Relaxed structures from a DFT study of these cases:
- dichlorobis(cyclopentadienyl)hafnium adsorbed on a full inhibitor layer of acetic acid (bound by AcOH + NH2* → C2H3O2* + NH3; 4.3 per nm²) on amorphous Si3N4 with 4.3 NH2 and 4.3 NH per nm²
- the reaction [C2H3O2]* + HfCp2Cl2 → Cl* + [C2H3O2]Hf(C5H5)2Cl (HfCp2Cl2 = dichlorobis(cyclopentadienyl)hafnium) at a full inhibitor layer of acetic acid (bound by AcOH + NH2* → C2H3O2* + NH3; 4.3 per nm²) on amorphous Si3N4 with 4.3 NH2 and 4.3 NH per nm²
- the reaction N-H* + HfCp2Cl2 → N-Hf(C5H5)2Cl* + HCl (HfCp2Cl2 = dichlorobis(cyclopentadienyl)hafnium) at a full inhibitor layer of acetic acid (bound by AcOH + NH2* → C2H3O2* + NH3; 4.3 per nm²) on amorphous Si3N4 with 4.3 NH2 and 4.3 NH per nm²
- dichlorobis(cyclopentadienyl)hafnium adsorbed on a full inhibitor layer of acetic acid (bound by AcOH + NH2* → C2H3O2* + NH3; 4.3 per nm²), less one molecule per cell, on amorphous Si3N4 with 4.3 NH2 and 4.3 NH per nm²
- the reaction [C2H3O2]* + HfCp2Cl2 → Cl* + [C2H3O2]Hf(C5H5)2Cl (HfCp2Cl2 = dichlorobis(cyclopentadienyl)hafnium) at a full inhibitor layer of acetic acid (bound by AcOH + NH2* → C2H3O2* + NH3; 4.3 per nm²), less one molecule per cell, on amorphous Si3N4 with 4.3 NH2 and 4.3 NH per nm²
- the reaction N-H* + HfCp2Cl2 → N-Hf(C5H5)2Cl* + HCl (HfCp2Cl2 = dichlorobis(cyclopentadienyl)hafnium) at a full inhibitor layer of acetic acid (bound by AcOH + NH2* → C2H3O2* + NH3; 4.3 per nm²), less one molecule per cell, on amorphous Si3N4 with 4.3 NH2 and 4.3 NH per nm²

They can include metastable forms and reference structures, such as a clean host or a free molecule. Learned potentials proposed many of the starting structures, and made any amorphous part.

A slab (C8H32N42O8Si31), relaxed in r2SCAN+rVV10 with the first 39 atoms held:
121
Lattice="10.7284 0 0 0.5929 10.8538 0 0 0 25" pbc="T T F"
H 2.188 4.547 6
H 5.754 2.33 6.18
H 10.494 4.261 6.169
H 3.997 7.335 6.398
H 6.981 8.052 6.418
H 3.483 2.948 6.589
H 6.258 10.457 6.727
H 5.228 4.859 6.786
Si 1.007 4.577 6.898
H 1.956 8.568 7.009
H 10.335 1.802 7.179
N 3.734 6.919 7.282
Si 5.192 1.868 7.478
N 3.711 2.662 7.536
N 8.811 6.255 7.483
H 2.967 10.382 7.474
N 5.474 0.144 7.553
H 8.732 0.884 7.606
H 11.187 8.916 7.608
N 0.959 6.191 7.706
Si 7.428 7.49 7.714
N 8.138 0.096 7.828
Si 4.791 5.75 7.882
Si 2.231 7.385 7.867
N 10.335 8.554 8.019
N 1.193 3.546 8.275
Si 10.277 6.88 8.401
N 3.258 10.443 8.433
Si 10.619 2.415 8.501
N 6.178 6.616 8.522
Si 6.697 0.455 8.707
N 6.376 2.136 8.839
Si 2.889 3.427 8.774
Si 9.291 9.658 8.783
Si 8.696 4.95 8.914
N 7.897 8.588 8.904
N 9.094 3.269 8.985
N 3.942 4.813 9.137
N 2.371 7.853 9.543
Si 2.261 0.797 9.613
N 0.541 1.137 9.558
Si 3.479 9.262 9.637
Si 7.497 3.031 9.831
N 9.802 5.959 9.784
N 7.27 4.739 9.882
N 3.081 2.266 9.998
N 4.977 8.645 10.031
Si 6.638 8.919 10.037
Si 6.42 6.197 10.214
N 7.104 10.532 10.346
N 9.645 10.518 10.312
Si 3.929 5.092 10.828
N 3.413 10.565 10.81
Si 10.526 0.258 10.894
Si 1.957 7.076 11.11
N 7.036 7.587 11.084
N 5.007 6.29 11.235
N 2.302 5.345 11.283
N 7.772 2.454 11.447
Si 10.029 5.748 11.448
Si 8.429 10.329 11.512
Si 3.663 2.453 11.617
N 4.653 3.797 11.635
Si 4.697 7.939 11.638
N 0.959 9.674 11.613
N 11.099 7.058 11.748
N 10.523 4.107 11.806
N 4.74 1.26 12.207
N 3.029 7.996 12.151
N 10.483 1.358 12.256
Si 9.421 2.773 12.301
Si 1.44 4.232 12.317
Si 4.368 10.704 12.26
Si 10.628 8.57 12.441
N 8.948 8.853 12.362
Si 6.449 1.733 12.481
N 8.698 5.995 12.486
Si 7.935 7.489 12.501
N 2.22 2.7 12.569
H 4.92 4.107 12.566
N 5.269 9.278 12.614
N 7.396 0.389 12.894
Si 2.125 9.36 12.856
Si 1.265 1.386 13.195
H 8.589 5.313 13.234
N 2.93 10.836 13.319
H 5.524 9.134 13.582
H 7.861 10.712 13.744
O 6.275 2.822 13.754
N 9.025 3.27 13.897
O 1.296 4.926 13.862
O 6.969 7.516 13.885
N 0.846 8.814 13.879
O 3.481 5.214 14.292
H 9.844 3.559 14.422
H 8.54 2.594 14.472
C 2.318 5.354 14.613
O 0.723 1.791 14.704
H 0.882 8.192 14.67
C 6.028 2.415 15.016
H 3.285 2.593 15.077
C 7.518 7.359 15.114
O 5.873 1.25 15.308
O 8.709 7.27 15.284
H 5.24 4.278 15.65
H 3.013 1.048 15.845
C 1.311 2.343 15.792
C 2.782 2.111 15.919
H 6.97 4.081 15.912
C 1.869 5.98 15.898
H 0.824 6.281 15.857
H 5.611 6.763 15.862
C 6.007 3.567 15.967
H 2.519 6.818 16.144
C 6.476 7.339 16.188
H 6.147 8.366 16.368
O 0.64 2.974 16.567
H 1.96 5.232 16.689
H 3.149 2.522 16.856
H 5.822 3.22 16.979
H 6.897 6.94 17.105

A slab (C8H32N42O8Si31), relaxed in r2SCAN+rVV10 with the first 39 atoms held:
121
Lattice="10.7284 0 0 0.5929 10.8538 0 0 0 25" pbc="T T F"
H 2.188 4.547 6
H 5.754 2.33 6.18
H 10.494 4.261 6.169
H 3.997 7.335 6.398
H 6.981 8.052 6.418
H 3.483 2.948 6.589
H 6.258 10.457 6.727
H 5.228 4.859 6.786
Si 1.007 4.577 6.898
H 1.956 8.568 7.009
H 10.335 1.802 7.179
N 3.734 6.919 7.282
Si 5.192 1.868 7.478
N 3.711 2.662 7.536
N 8.811 6.255 7.483
H 2.967 10.382 7.474
N 5.474 0.144 7.553
H 8.732 0.884 7.606
H 11.187 8.916 7.608
N 0.959 6.191 7.706
Si 7.428 7.49 7.714
N 8.138 0.096 7.828
Si 4.791 5.75 7.882
Si 2.231 7.385 7.867
N 10.335 8.554 8.019
N 1.193 3.546 8.275
Si 10.277 6.88 8.401
N 3.258 10.443 8.433
Si 10.619 2.415 8.501
N 6.178 6.616 8.522
Si 6.697 0.455 8.707
N 6.376 2.136 8.839
Si 2.889 3.427 8.774
Si 9.291 9.658 8.783
Si 8.696 4.95 8.914
N 7.897 8.588 8.904
N 9.094 3.269 8.985
N 3.942 4.813 9.137
N 2.371 7.853 9.543
Si 2.263 0.797 9.617
N 0.541 1.143 9.568
Si 3.484 9.262 9.636
Si 7.494 3.032 9.834
N 9.793 5.965 9.788
N 7.27 4.74 9.883
N 3.083 2.266 9.997
N 4.981 8.638 10.03
Si 6.641 8.914 10.038
Si 6.418 6.193 10.211
N 7.105 10.528 10.341
N 9.647 10.523 10.316
Si 3.929 5.09 10.83
N 3.416 10.561 10.811
Si 10.523 0.272 10.905
Si 1.962 7.069 11.104
N 7.057 7.574 11.075
N 5.008 6.291 11.237
N 2.295 5.338 11.27
Si 10.034 5.746 11.446
N 7.764 2.472 11.456
Si 8.426 10.333 11.51
Si 3.666 2.453 11.618
N 4.655 3.798 11.64
Si 4.693 7.939 11.637
N 0.96 9.685 11.617
N 11.105 7.057 11.744
N 10.513 4.111 11.815
N 3.028 7.994 12.148
N 4.747 1.259 12.19
N 10.49 1.359 12.285
Si 9.423 2.761 12.329
Si 1.436 4.23 12.319
Si 4.379 10.705 12.26
Si 10.635 8.572 12.427
N 8.952 8.857 12.37
Si 6.453 1.74 12.501
N 8.718 6.001 12.517
Si 7.94 7.492 12.498
N 2.216 2.701 12.561
H 4.891 4.108 12.58
N 5.275 9.274 12.607
Si 2.133 9.362 12.849
N 7.391 0.382 12.888
Si 1.293 1.387 13.209
N 2.94 10.83 13.317
H 8.809 5.558 13.426
H 5.577 9.153 13.564
H 7.828 10.699 13.729
O 6.231 2.777 13.816
O 1.347 4.933 13.867
O 7.009 7.569 13.899
N 0.857 8.791 13.876
N 9.071 3.066 13.974
O 3.551 5.288 14.13
H 8.278 3.652 14.193
H 9.05 2.239 14.555
C 2.415 5.339 14.555
H 0.954 8.093 14.598
O 0.742 1.712 14.748
C 5.83 2.253 15.004
C 6.957 6.768 14.984
O 5.714 1.061 15.174
O 7.744 5.875 15.199
H 4.887 6.863 15.319
H 4.879 4.028 15.643
O 2.571 2.598 15.718
C 1.396 2.323 15.751
C 2.073 5.86 15.921
C 5.801 7.121 15.862
C 5.601 3.308 16.031
H 1 5.966 16.062
H 2.579 6.812 16.087
H 5.789 8.193 16.063
H 6.534 3.848 16.207
H 10.478 3.391 16.524
H 2.464 5.148 16.65
H 5.842 6.556 16.789
C 0.465 2.644 16.88
H 5.23 2.856 16.945
H 10.619 1.758 17.156
H 1.016 3.024 17.735

A slab (C18Cl2H42HfN42O8Si31), relaxed in r2SCAN+rVV10 with the first 39 atoms held:
144
Lattice="10.7284 0 0 0.5929 10.8538 0 0 0 27.5" pbc="T T F"
H 2.188 4.547 6
H 5.754 2.33 6.18
H 10.494 4.261 6.169
H 3.997 7.335 6.398
H 6.981 8.052 6.417
H 3.483 2.948 6.589
H 6.258 10.457 6.727
H 5.228 4.859 6.786
Si 1.007 4.577 6.898
H 1.956 8.568 7.009
H 10.335 1.802 7.178
N 3.734 6.919 7.282
Si 5.192 1.868 7.478
N 3.711 2.662 7.536
N 8.811 6.255 7.483
H 2.967 10.382 7.474
N 5.474 0.144 7.553
H 8.732 0.884 7.605
H 11.187 8.916 7.608
N 0.959 6.191 7.706
Si 7.428 7.49 7.714
N 8.138 0.096 7.828
Si 4.791 5.75 7.882
Si 2.231 7.385 7.867
N 10.335 8.554 8.019
N 1.193 3.546 8.275
Si 10.277 6.88 8.401
N 3.258 10.443 8.433
Si 10.619 2.415 8.501
N 6.178 6.616 8.522
Si 6.697 0.455 8.707
N 6.376 2.136 8.839
Si 2.889 3.427 8.774
Si 9.291 9.658 8.783
Si 8.696 4.95 8.914
N 7.897 8.588 8.904
N 9.094 3.269 8.985
N 3.942 4.813 9.137
N 2.371 7.853 9.543
Si 2.254 0.799 9.613
N 0.531 1.132 9.566
Si 3.473 9.268 9.637
Si 7.486 3.035 9.838
N 9.819 5.958 9.792
N 7.273 4.744 9.89
N 3.074 2.271 9.995
N 4.975 8.66 10.014
Si 6.635 8.917 10.034
Si 6.414 6.201 10.208
N 7.124 10.525 10.336
N 9.666 10.465 10.323
Si 3.928 5.103 10.827
N 3.384 10.566 10.814
Si 10.529 0.244 10.915
Si 1.965 7.092 11.116
N 7.056 7.576 11.07
N 4.984 6.322 11.197
N 2.294 5.351 11.278
N 7.744 2.464 11.464
Si 10.058 5.756 11.46
Si 8.44 10.266 11.507
Si 3.689 2.463 11.6
N 4.66 3.817 11.642
Si 4.686 7.962 11.625
N 0.946 9.68 11.703
N 10.542 4.108 11.831
N 0.398 7.063 11.803
N 4.745 1.247 12.131
N 3.021 8.025 12.148
Si 4.366 10.702 12.25
N 10.482 1.373 12.26
Si 9.399 2.774 12.299
Si 1.456 4.226 12.308
N 8.951 8.808 12.42
Si 6.443 1.656 12.476
H 5.024 4.136 12.54
N 8.764 6.003 12.525
Si 7.919 7.447 12.508
Si 10.636 8.56 12.516
N 2.244 2.703 12.559
N 5.314 9.297 12.558
N 7.397 0.323 12.852
Si 2.128 9.35 12.938
H 8.532 5.218 13.135
Si 1.286 1.398 13.169
N 2.928 10.846 13.334
H 5.548 9.174 13.537
H 7.94 10.698 13.739
N 8.912 3.32 13.843
O 6.245 5.379 13.775
O 6.223 2.514 13.914
O 1.415 4.802 13.956
O 3.435 5.734 13.97
O 7.061 7.46 13.956
N 0.846 8.786 14.034
H 8.049 2.993 14.251
H 9.646 3.355 14.533
C 6.55 6.312 14.478
C 2.439 5.335 14.581
H 3.9 6.921 14.565
O 0.675 1.841 14.662
O 5.395 0.704 14.982
C 5.68 1.877 14.988
Cl 4.157 8.171 15.161
H 8.776 8.177 15.28
H 10.188 5.93 15.469
Cl 8.855 0.197 15.746
C 1.294 2.302 15.755
H 4.911 3.654 15.826
Hf 10.963 9.233 15.937
O 2.481 2.202 15.951
C 6.464 6.285 15.964
C 5.514 2.804 16.145
C 2.377 5.392 16.066
H 10.788 3.948 16.225
C 9.214 7.802 16.208
H 5.579 5.73 16.262
H 7.344 5.747 16.329
C 9.766 6.473 16.306
H 6.491 3.195 16.438
H 2.528 4.374 16.433
H 1.42 5.76 16.432
H 3.193 6.005 16.435
H 6.464 7.275 16.401
H 3.055 10.397 16.48
H 10.125 2.409 16.746
C 0.319 2.986 16.669
H 5.038 2.287 16.971
H 2.727 7.802 17.091
C 2.276 9.972 17.099
C 2.094 8.602 17.417
C 8.615 8.099 17.486
H 0.763 3.163 17.646
C 9.543 6.021 17.599
H 0.506 0.896 17.74
H 8.079 9.008 17.717
C 1.247 10.687 17.759
H 9.86 5.073 18.013
C 0.953 8.481 18.237
C 8.833 7.021 18.32
C 11.162 9.773 18.455
H 0.534 7.559 18.607
H 10.269 10.013 19.011
H 8.537 6.952 19.358

A slab (C18ClH41HfN42O8Si31), relaxed in r2SCAN+rVV10 with the first 39 atoms held:
142
Lattice="10.7284 0 0 0.5929 10.8538 0 0 0 27.5" pbc="T T F"
H 2.188 4.547 6
H 5.754 2.33 6.18
H 10.494 4.261 6.169
H 3.997 7.335 6.398
H 6.981 8.052 6.417
H 3.483 2.948 6.589
H 6.258 10.457 6.727
H 5.228 4.859 6.786
Si 1.007 4.577 6.898
H 1.956 8.568 7.009
H 10.335 1.802 7.178
N 3.734 6.919 7.282
Si 5.192 1.868 7.478
N 3.711 2.662 7.536
N 8.811 6.255 7.483
H 2.967 10.382 7.474
N 5.474 0.144 7.553
H 8.732 0.884 7.605
H 11.187 8.916 7.608
N 0.959 6.191 7.706
Si 7.428 7.49 7.714
N 8.138 0.096 7.828
Si 4.791 5.75 7.882
Si 2.231 7.385 7.867
N 10.335 8.554 8.019
N 1.193 3.546 8.275
Si 10.277 6.88 8.401
N 3.258 10.443 8.433
Si 10.619 2.415 8.501
N 6.178 6.616 8.522
Si 6.697 0.455 8.707
N 6.376 2.136 8.839
Si 2.889 3.427 8.774
Si 9.291 9.658 8.783
Si 8.696 4.95 8.914
N 7.897 8.588 8.904
N 9.094 3.269 8.985
N 3.942 4.813 9.137
N 2.371 7.853 9.543
Si 2.247 0.792 9.613
N 0.526 1.129 9.572
Si 3.474 9.264 9.637
Si 7.489 3.036 9.837
N 9.812 5.961 9.795
N 7.27 4.744 9.88
N 3.084 2.252 9.975
N 4.968 8.647 10.043
Si 6.63 8.916 10.028
Si 6.415 6.197 10.204
N 7.114 10.521 10.346
N 9.654 10.468 10.332
Si 3.937 5.097 10.827
N 3.382 10.557 10.815
Si 10.521 0.243 10.923
N 7.066 7.576 11.046
Si 1.954 7.085 11.12
N 5.008 6.302 11.238
N 2.3 5.353 11.253
N 7.757 2.483 11.463
Si 10.053 5.741 11.46
Si 8.43 10.271 11.522
Si 3.697 2.448 11.574
N 4.691 3.789 11.591
Si 4.673 7.944 11.656
N 0.929 9.667 11.698
N 10.542 4.109 11.834
N 11.111 7.054 11.809
N 4.753 1.24 12.143
N 3.009 8.004 12.18
N 10.496 1.363 12.277
Si 9.418 2.759 12.33
Si 1.47 4.235 12.303
Si 4.363 10.705 12.252
N 8.934 8.804 12.438
Si 6.455 1.694 12.487
N 2.254 2.704 12.516
H 4.934 4.088 12.534
N 8.727 5.982 12.505
Si 7.904 7.437 12.478
Si 10.629 8.549 12.542
N 5.258 9.279 12.615
N 7.389 0.339 12.866
Si 2.107 9.361 12.925
Si 1.305 1.421 13.166
H 8.55 5.331 13.261
N 2.926 10.851 13.32
H 5.617 9.193 13.555
O 6.867 7.425 13.81
H 8.022 10.782 13.786
O 6.204 2.637 13.864
N 9.006 3.098 13.948
O 1.52 4.899 13.878
O 3.757 5.211 13.916
N 0.86 8.783 14.035
H 8.086 3.459 14.153
C 2.68 5.205 14.474
H 9.25 2.371 14.608
O 0.764 1.924 14.656
O 7.147 5.384 14.729
C 6.737 6.515 14.8
H 10.072 6.37 14.929
H 8.456 8.555 14.909
C 5.748 2.041 14.996
O 5.538 0.852 15.065
H 2.461 0.039 15.613
H 3.432 8.271 15.645
C 1.398 2.473 15.695
O 2.598 2.43 15.84
H 5.052 3.887 15.769
C 9.805 6.993 15.771
C 8.939 8.115 15.761
Cl 9.317 0.287 15.912
C 2.533 5.508 15.923
H 5.044 6.538 16.02
C 6.009 7.042 15.993
H 5.867 8.12 15.967
C 5.597 3.011 16.119
H 10.648 3.934 16.092
H 1.533 5.849 16.146
Hf 11.154 9.044 16.064
H 3.261 6.252 16.219
H 6.589 3.357 16.418
C 2.896 8.83 16.397
C 2.683 10.225 16.37
H 2.744 4.588 16.472
C 0.431 3.132 16.631
H 10.388 2.415 16.913
H 5.083 2.533 16.947
H 6.557 6.755 16.89
C 10.29 6.858 17.092
C 8.855 8.626 17.078
H 8.283 9.489 17.374
H 0.945 3.513 17.51
H 10.945 6.088 17.462
C 1.923 10.568 17.507
C 2.27 8.311 17.557
H 0.99 0.703 17.768
H 2.274 7.288 17.892
C 9.693 7.861 17.895
C 1.664 9.395 18.24
H 9.861 8.005 18.951
H 1.112 9.334 19.165

A slab (C18Cl2H42HfN42O8Si31), relaxed in r2SCAN+rVV10 with the first 39 atoms held:
144
Lattice="10.7284 0 0 0.5929 10.8538 0 0 0 27.5" pbc="T T F"
H 2.188 4.547 6
H 5.754 2.33 6.18
H 10.494 4.261 6.169
H 3.997 7.335 6.398
H 6.981 8.052 6.417
H 3.483 2.948 6.589
H 6.258 10.457 6.727
H 5.228 4.859 6.786
Si 1.007 4.577 6.898
H 1.956 8.568 7.009
H 10.335 1.802 7.178
N 3.734 6.919 7.282
Si 5.192 1.868 7.478
N 3.711 2.662 7.536
N 8.811 6.255 7.483
H 2.967 10.382 7.474
N 5.474 0.144 7.553
H 8.732 0.884 7.605
H 11.187 8.916 7.608
N 0.959 6.191 7.706
Si 7.428 7.49 7.714
N 8.138 0.096 7.828
Si 4.791 5.75 7.882
Si 2.231 7.385 7.867
N 10.335 8.554 8.019
N 1.193 3.546 8.275
Si 10.277 6.88 8.401
N 3.258 10.443 8.433
Si 10.619 2.415 8.501
N 6.178 6.616 8.522
Si 6.697 0.455 8.707
N 6.376 2.136 8.839
Si 2.889 3.427 8.774
Si 9.291 9.658 8.783
Si 8.696 4.95 8.914
N 7.897 8.588 8.904
N 9.094 3.269 8.985
N 3.942 4.813 9.137
N 2.371 7.853 9.543
Si 2.259 0.796 9.615
N 0.539 1.146 9.573
Si 3.479 9.262 9.637
Si 7.492 3.032 9.841
N 9.801 5.959 9.783
N 7.272 4.741 9.887
N 3.087 2.263 9.99
N 4.977 8.646 10.032
Si 6.637 8.918 10.035
Si 6.421 6.199 10.214
N 7.107 10.528 10.341
N 9.648 10.522 10.315
Si 3.934 5.089 10.828
N 3.406 10.561 10.812
Si 10.52 0.276 10.911
Si 1.963 7.069 11.103
N 7.037 7.588 11.084
N 5.007 6.291 11.233
N 2.304 5.341 11.271
Si 10.03 5.749 11.447
N 7.755 2.462 11.469
Si 8.429 10.32 11.507
Si 3.673 2.451 11.604
N 4.661 3.797 11.641
Si 4.7 7.939 11.639
N 0.95 9.691 11.632
N 11.105 7.057 11.737
N 10.522 4.108 11.801
N 3.029 7.993 12.146
N 4.744 1.252 12.172
N 10.478 1.372 12.291
Si 9.407 2.79 12.318
Si 1.441 4.231 12.305
Si 4.37 10.704 12.258
Si 10.631 8.562 12.432
N 8.952 8.846 12.367
Si 6.444 1.714 12.502
N 2.224 2.701 12.546
N 8.717 6.007 12.502
Si 7.932 7.486 12.504
H 4.897 4.107 12.582
N 5.266 9.278 12.615
Si 2.131 9.355 12.849
N 7.399 0.369 12.888
Si 1.287 1.398 13.202
H 8.564 5.284 13.207
N 2.929 10.83 13.317
H 5.51 9.145 13.588
H 7.835 10.677 13.723
O 6.232 2.684 13.867
N 8.981 3.345 13.877
O 1.307 4.919 13.852
O 6.937 7.498 13.864
N 0.858 8.772 13.881
O 3.503 5.174 14.247
H 9.78 3.678 14.405
H 8.416 2.783 14.499
C 2.35 5.238 14.625
H 0.957 8.033 14.563
C 5.721 2.139 14.999
O 5.49 0.952 15.101
C 7.394 7.332 15.126
Cl 0.857 1.889 15.155
O 8.57 7.288 15.395
H 9.754 10.171 15.365
H 4.872 3.962 15.666
H 5.52 6.529 15.75
H 1.381 9.896 15.924
C 1.938 5.644 16.006
H 0.931 6.061 16.016
H 8.106 10.435 15.975
C 5.496 3.159 16.062
C 6.264 7.245 16.106
H 5.768 8.218 16.168
H 6.463 3.583 16.339
C 9.156 10.379 16.26
H 2.661 6.342 16.426
H 3.078 0.276 16.518
O 8.469 1.9 16.535
H 1.927 4.742 16.627
C 8.997 0.847 16.827
C 1.965 9.744 16.819
H 5.029 2.698 16.928
H 9.32 9.555 16.953
H 6.637 6.965 17.087
C 3.168 10.399 17.134
O 10.021 0.789 17.665
C 1.624 8.895 17.904
H 0.753 8.259 17.964
C 3.589 9.951 18.415
Cl 2.13 2.372 18.541
Hf 0.843 0.342 18.798
C 2.652 9.003 18.875
H 4.473 10.284 18.94
H 2.694 8.47 19.812
H 8.667 0.005 19.998
C 9.643 0.188 20.42
H 9.777 2.409 20.385
C 10.227 1.458 20.626
H 11.03 8.992 20.742
C 11.176 10.059 20.787
C 0.794 1.26 21.153
C 1.619 10.726 21.244
H 1.503 2.036 21.392
H 2.518 10.255 21.609

A slab (C6ClH29N42O6Si31), relaxed in r2SCAN+rVV10 with the first 39 atoms held:
115
Lattice="10.7284 0 0 0.5929 10.8538 0 0 0 27.5" pbc="T T F"
H 2.188 4.547 6
H 5.754 2.33 6.18
H 10.494 4.261 6.169
H 3.997 7.335 6.398
H 6.981 8.052 6.417
H 3.483 2.948 6.589
H 6.258 10.457 6.727
H 5.228 4.859 6.786
Si 1.007 4.577 6.898
H 1.956 8.568 7.009
H 10.335 1.802 7.178
N 3.734 6.919 7.282
Si 5.192 1.868 7.478
N 3.711 2.662 7.536
N 8.811 6.255 7.483
H 2.967 10.382 7.474
N 5.474 0.144 7.553
H 8.732 0.884 7.605
H 11.187 8.916 7.608
N 0.959 6.191 7.706
Si 7.428 7.49 7.714
N 8.138 0.096 7.828
Si 4.791 5.75 7.882
Si 2.231 7.385 7.867
N 10.335 8.554 8.019
N 1.193 3.546 8.275
Si 10.277 6.88 8.401
N 3.258 10.443 8.433
Si 10.619 2.415 8.501
N 6.178 6.616 8.522
Si 6.697 0.455 8.707
N 6.376 2.136 8.839
Si 2.889 3.427 8.774
Si 9.291 9.658 8.783
Si 8.696 4.95 8.914
N 7.897 8.588 8.904
N 9.094 3.269 8.985
N 3.942 4.813 9.137
N 2.371 7.853 9.543
Si 2.258 0.796 9.615
N 0.538 1.145 9.573
Si 3.479 9.262 9.637
Si 7.492 3.033 9.835
N 9.803 5.959 9.782
N 7.27 4.74 9.884
N 3.078 2.267 9.996
N 4.977 8.645 10.029
Si 6.636 8.919 10.035
Si 6.42 6.199 10.213
N 7.108 10.53 10.342
N 9.65 10.521 10.316
Si 3.932 5.09 10.828
N 3.408 10.562 10.808
Si 10.525 0.268 10.913
Si 1.963 7.074 11.108
N 7.036 7.589 11.082
N 5.008 6.289 11.233
N 2.303 5.342 11.277
Si 10.033 5.751 11.446
N 7.758 2.462 11.461
Si 8.433 10.315 11.508
Si 3.666 2.451 11.611
N 4.655 3.796 11.643
Si 4.703 7.94 11.638
N 0.956 9.683 11.629
N 11.105 7.058 11.745
N 10.525 4.107 11.799
N 3.033 7.996 12.148
N 4.743 1.253 12.172
N 10.482 1.372 12.291
Si 9.412 2.786 12.302
Si 1.441 4.231 12.309
Si 4.37 10.702 12.254
Si 10.634 8.565 12.447
N 8.953 8.843 12.367
Si 6.444 1.709 12.484
N 8.708 5.998 12.487
Si 7.933 7.483 12.501
N 2.222 2.701 12.568
H 4.892 4.11 12.581
N 5.272 9.28 12.61
N 7.401 0.372 12.886
Si 2.132 9.358 12.859
Si 1.286 1.388 13.217
H 8.592 5.296 13.218
N 2.937 10.833 13.313
H 5.528 9.15 13.58
H 7.844 10.684 13.725
O 6.232 2.699 13.843
N 8.977 3.342 13.865
O 1.299 4.918 13.859
O 6.94 7.499 13.863
N 0.859 8.796 13.884
O 3.495 5.179 14.251
H 8.312 2.818 14.41
H 9.771 3.59 14.442
C 2.341 5.242 14.627
H 0.918 8.145 14.651
C 5.734 2.154 14.98
O 5.548 0.966 15.108
C 7.397 7.256 15.113
Cl 0.829 1.819 15.19
O 8.569 7.127 15.367
H 4.823 3.96 15.621
H 5.507 6.498 15.733
C 5.477 3.187 16.029
C 1.93 5.65 16.009
H 0.951 6.127 16.012
C 6.271 7.187 16.098
H 5.804 8.173 16.172
H 6.419 3.672 16.296
H 2.688 6.29 16.454
H 1.851 4.739 16.61
H 5.035 2.722 16.905
H 6.64 6.887 17.074

A molecule (C12ClH13HfO2), relaxed in r2SCAN+rVV10:
29
C12ClH13HfO2
C -0.981 0.689 -3.688
C -0.934 0.022 -2.34
O -0.121 0.621 -1.491
O -1.579 -0.97 -2.055
H 0.024 0.736 -4.111
H -1.323 1.718 -3.575
H -1.645 0.146 -4.355
Hf 0.494 0.346 0.408
C -0.573 0.68 2.63
C -0.555 1.962 2.036
C -1.395 1.934 0.905
C -1.962 0.638 0.81
C -1.46 -0.134 1.876
H -0.03 0.384 3.515
H 0.044 2.799 2.358
H -1.546 2.744 0.209
H -2.616 0.28 0.03
H -1.703 -1.165 2.077
C 2.388 -1.09 1.188
C 1.199 -1.749 1.56
C 0.521 -2.136 0.374
C 1.319 -1.745 -0.724
C 2.46 -1.086 -0.229
H 3.106 -0.642 1.857
H 0.857 -1.918 2.569
H -0.432 -2.638 0.307
H 1.057 -1.883 -1.76
H 3.236 -0.622 -0.817
Cl 2.151 2.082 0.436

A molecule (C12ClH13HfO2), relaxed in r2SCAN+rVV10:
29
C12ClH13HfO2
C -1.662 -0.084 -3.404
C -0.966 0.038 -2.09
O -1.095 -0.831 -1.182
O -0.218 1.037 -1.847
H -2.221 -1.013 -3.464
H -0.928 -0.028 -4.208
H -2.335 0.766 -3.53
Hf 0.328 0.369 0.186
C -0.464 0.403 2.571
C -0.446 1.747 2.158
C -1.427 1.911 1.148
C -2.057 0.667 0.953
C -1.446 -0.28 1.808
H 0.168 -0.029 3.331
H 0.225 2.512 2.512
H -1.622 2.821 0.603
H -2.831 0.45 0.235
H -1.694 -1.328 1.871
C 2.46 -0.534 1.103
C 1.509 -1.568 1.292
C 1.107 -2.03 0.027
C 1.831 -1.303 -0.954
C 2.68 -0.401 -0.29
H 2.944 0.043 1.875
H 1.14 -1.928 2.239
H 0.352 -2.774 -0.169
H 1.733 -1.413 -2.023
H 3.328 0.323 -0.755
Cl 1.605 2.457 0.006
